Relaxed point defects in PbTe2Li2 (P-3m1)

Each is one defect in a periodic cell, named by the atoms that it adds and removes. Nearby atoms may have rearranged, and its site needn't be the most stable one. Unless it was free, the lattice is the bulk crystal's, which may come from another functional.

One interstitial H atom (HLi20Pb10Te20, charge +1), loosely relaxed in r2SCAN:
51
Lattice="6.9498 -4.0125 7.5684 9.2664 0 -7.5684 4.6332 8.025 7.5684" pbc="T T T"
Li 11.566 -1.379 -2.839
Li 9.24 2.564 -2.529
Te 13.898 -2.684 -1.922
Te 6.893 1.294 -1.935
Te 11.603 1.301 -1.931
Pb 13.811 0.043 -0.055
Pb 9.208 -0.063 0.009
Pb 4.591 -0.016 -0.009
Pb 11.524 4.009 -0.001
Te 11.561 -1.364 1.879
Te 6.94 -1.34 1.905
Te 4.628 2.697 1.906
Te 9.238 2.677 1.868
Te 13.819 2.696 1.875
Te 11.55 6.672 1.875
Te 16.21 -1.337 2.005
Li 9.244 -2.686 2.818
Li 13.829 -2.732 2.814
Li 2.375 1.293 2.826
Li 6.933 1.337 2.796
Li 11.529 1.311 2.774
Li 16.194 1.689 2.774
Li 9.231 5.344 2.785
Li 13.867 5.36 2.792
H 16.071 -0.248 3.348
Li 11.547 -1.367 4.713
Li 6.942 -1.344 4.742
Li 4.636 2.639 4.723
Li 9.236 2.686 4.7
Li 13.833 2.673 4.713
Li 18.507 2.671 4.719
Li 6.955 6.702 4.692
Li 11.554 6.659 4.713
Te 6.94 1.329 5.635
Te 11.536 1.319 5.607
Te 16.163 1.312 5.554
Te 4.623 5.35 5.61
Te 9.232 5.345 5.623
Te 13.873 5.336 5.61
Te 9.231 -2.685 5.659
Pb 4.605 7.8 7.421
Pb 9.347 0.068 7.495
Pb 6.983 4.014 7.527
Pb 16.185 4.012 7.539
Pb 11.591 4.05 7.534
Pb 13.85 -0.009 7.555
Te 13.885 2.68 9.44
Te 9.284 2.704 9.451
Te 6.925 6.676 9.471
Li 11.588 1.361 10.342
Li 9.254 5.364 10.383

One interstitial H atom (HLi20Pb10Te20, charge -1), loosely relaxed in r2SCAN:
51
Lattice="6.9498 -4.0125 7.5684 9.2664 0 -7.5684 4.6332 8.025 7.5684" pbc="T T T"
Li 9.212 2.662 -2.779
Li 11.636 -1.403 -2.74
Te 11.57 1.334 -2.006
Te 13.973 -2.718 -1.874
Te 6.895 1.325 -1.914
Pb 9.214 0.03 -0.068
Pb 13.856 -0.01 -0.033
Pb 6.952 4.006 -0.005
Pb 11.636 4.048 -0.022
Pb 4.237 0.186 0.127
Pb 0.474 0.251 0.116
H 2.304 1.158 0.739
Te 6.862 -1.302 1.816
Te 11.581 -1.321 1.858
Te 9.293 2.683 1.91
Te 13.863 2.651 1.927
Te 11.598 6.684 1.931
Te 16.082 -1.235 2.001
Te 4.799 2.734 2.011
Li 9.203 -2.64 2.573
Li 2.326 1.314 2.652
Li 13.858 -2.701 2.833
Li 7.032 1.308 2.841
Li 11.571 1.32 2.826
Li 16.218 1.412 2.842
Li 9.289 5.363 2.825
Li 13.841 5.3 2.854
Li 6.91 -1.342 4.633
Li 11.6 -1.33 4.678
Li 6.953 6.683 4.673
Li 13.877 2.648 4.77
Li 18.6 2.645 4.788
Li 4.689 2.673 4.808
Li 9.257 2.677 4.757
Li 11.529 6.682 4.772
Te 9.243 -2.646 5.291
Te 16.236 1.349 5.636
Te 7.003 1.257 5.66
Te 11.563 1.3 5.655
Te 4.689 5.342 5.691
Te 9.219 5.336 5.655
Te 13.874 5.329 5.661
Pb 11.538 4.02 7.532
Pb 9.275 -0.204 7.597
Pb 6.98 3.968 7.571
Pb 16.294 3.978 7.561
Te 13.903 2.662 9.432
Te 9.306 2.582 9.486
Te 6.988 6.41 9.633
Li 11.63 1.345 10.441
Li 9.339 5.239 10.441

One interstitial H atom (HLi20Pb10Te20, charge -3), loosely relaxed in r2SCAN:
51
Lattice="6.9498 -4.0125 7.5684 9.2664 0 -7.5684 4.6332 8.025 7.5684" pbc="T T T"
Li 9.297 2.715 -2.836
Li 11.634 -1.412 -2.329
Te 7.03 1.362 -2.004
Te 11.611 1.377 -1.931
Te 13.993 -2.728 -1.789
Pb 3.899 -0.155 -0.078
Pb 0.624 -0.092 0.025
Pb 9.166 0.019 -0.041
Pb 13.986 0.037 0.002
Pb 6.894 3.928 0.029
Pb 11.619 3.982 -0.014
H 2.338 1.005 0.73
Te 6.872 -1.372 1.804
Te 11.633 -1.342 1.855
Te 9.233 2.591 1.912
Te 13.797 2.668 1.95
Te 11.613 6.661 1.947
Te 16.212 -1.199 1.972
Te 4.754 2.776 2.007
Li 9.222 -2.651 2.556
Li 2.386 1.279 2.632
Te 16.196 6.513 2.606
Li 13.991 -2.691 2.744
Li 9.328 5.301 2.714
Li 6.916 1.245 2.805
Li 11.576 1.299 2.815
Li 16.191 1.471 2.767
Li 13.826 5.253 2.93
Li 6.875 -1.314 4.632
Li 11.665 -1.381 4.672
Li 9.241 2.569 4.735
Li 18.494 2.707 4.704
Li 13.844 2.623 4.753
Li 4.726 2.69 4.789
Li 6.964 6.74 4.772
Li 11.588 6.729 4.758
Te 9.24 -2.514 5.251
Te 9.42 5.194 5.437
Te 6.983 1.265 5.624
Te 11.587 1.255 5.639
Te 16.207 1.371 5.616
Te 4.471 5.311 5.569
Te 13.848 5.275 5.737
Pb 6.98 4.907 7.446
Pb 9.243 -0.062 7.59
Pb 16.343 3.934 7.595
Pb 11.546 3.985 7.566
Te 13.921 2.626 9.496
Te 9.266 2.663 9.461
Li 11.544 1.364 10.367
Li 9.302 5.268 10.507

One interstitial H atom (HLi20Pb10Te20, charge -2, atomic moments summing to 0.4 μB), loosely relaxed in r2SCAN:
51
Lattice="6.9498 -4.0125 7.5684 9.2664 0 -7.5684 4.6332 8.025 7.5684" pbc="T T T"
Li 9.245 2.683 -2.805
Li 11.619 -1.4 -2.63
Te 6.957 1.348 -1.955
Te 11.597 1.35 -1.988
Te 13.961 -2.701 -1.874
Pb 3.92 0.026 -0.07
Pb 9.163 0.043 -0.066
Pb 0.59 -0.021 -0.038
Pb 13.921 -0.041 -0.02
Pb 6.911 3.978 0.04
Pb 11.611 4.029 -0.001
H 2.35 1.314 0.708
Te 6.847 -1.305 1.782
Te 11.627 -1.316 1.84
Te 9.295 2.638 1.923
Te 13.879 2.665 1.936
Te 16.131 -1.23 1.996
Te 11.556 6.652 1.96
Te 4.805 2.809 2.065
Li 9.197 -2.588 2.478
Li 2.354 1.302 2.651
Li 13.93 -2.715 2.798
Li 6.978 1.301 2.822
Li 11.601 1.314 2.826
Li 9.269 5.318 2.821
Li 16.226 1.385 2.852
Li 13.8 5.299 2.885
Li 6.851 -1.287 4.596
Li 11.669 -1.308 4.654
Li 9.272 2.602 4.756
Li 13.896 2.648 4.775
Li 4.706 2.697 4.821
Li 18.571 2.673 4.779
Li 11.5 6.692 4.799
Li 6.975 6.794 4.773
Te 9.233 -2.444 5.144
Te 9.235 5.245 5.609
Te 6.99 1.295 5.665
Te 11.613 1.303 5.652
Te 16.251 1.36 5.656
Te 13.85 5.321 5.686
Te 4.655 5.353 5.702
Pb 9.284 -0.348 7.639
Pb 7.009 3.975 7.609
Pb 11.544 4.016 7.559
Pb 16.321 3.969 7.589
Te 9.288 2.608 9.499
Te 13.919 2.68 9.475
Te 6.938 6.419 9.789
Li 9.324 5.256 10.44
Li 11.637 1.385 10.46

One interstitial H atom (HLi20Pb10Te20, atomic moments summing to 0.5 μB), loosely relaxed in r2SCAN:
51
Lattice="6.9498 -4.0125 7.5684 9.2664 0 -7.5684 4.6332 8.025 7.5684" pbc="T T T"
Li 11.562 -1.366 -2.85
Li 9.242 2.654 -2.702
Te 13.871 -2.696 -1.952
Te 6.92 1.321 -1.941
Te 11.57 1.308 -1.936
Pb 4.603 -0.021 -0.028
Pb 9.244 -0.033 0.003
Pb 13.842 -0.017 -0.033
Pb 11.576 4.05 -0.035
Te 16.189 -1.43 1.897
Te 6.934 -1.348 1.899
Te 11.564 -1.314 1.901
Te 4.616 2.651 1.882
Te 9.237 2.681 1.879
Te 13.86 2.678 1.889
Te 11.573 6.69 1.893
Li 9.261 -2.685 2.786
Li 13.841 -2.707 2.805
Li 2.318 1.298 2.807
Li 6.94 1.325 2.794
Li 11.544 1.339 2.792
Li 16.203 1.518 2.812
Li 9.248 5.354 2.778
Li 13.877 5.353 2.785
H 16.026 -0.124 3.503
Li 6.928 -1.367 4.733
Li 11.564 -1.336 4.719
Li 4.619 2.632 4.708
Li 9.227 2.669 4.708
Li 13.849 2.674 4.72
Li 18.549 2.662 4.726
Li 6.912 6.671 4.716
Li 11.561 6.669 4.718
Te 9.26 -2.691 5.606
Te 6.931 1.304 5.627
Te 11.541 1.33 5.626
Te 4.619 5.276 5.589
Te 9.235 5.332 5.609
Te 13.878 5.337 5.614
Te 16.188 1.409 5.673
Pb 6.943 -3.962 7.545
Pb 9.278 0.009 7.509
Pb 6.928 4.021 7.505
Pb 11.568 4.017 7.541
Pb 16.208 3.957 7.533
Pb 13.864 -0.002 7.563
Te 9.263 2.665 9.458
Te 13.867 2.667 9.458
Te 6.925 6.676 9.459
Li 11.567 1.304 10.349
Li 9.242 5.343 10.359
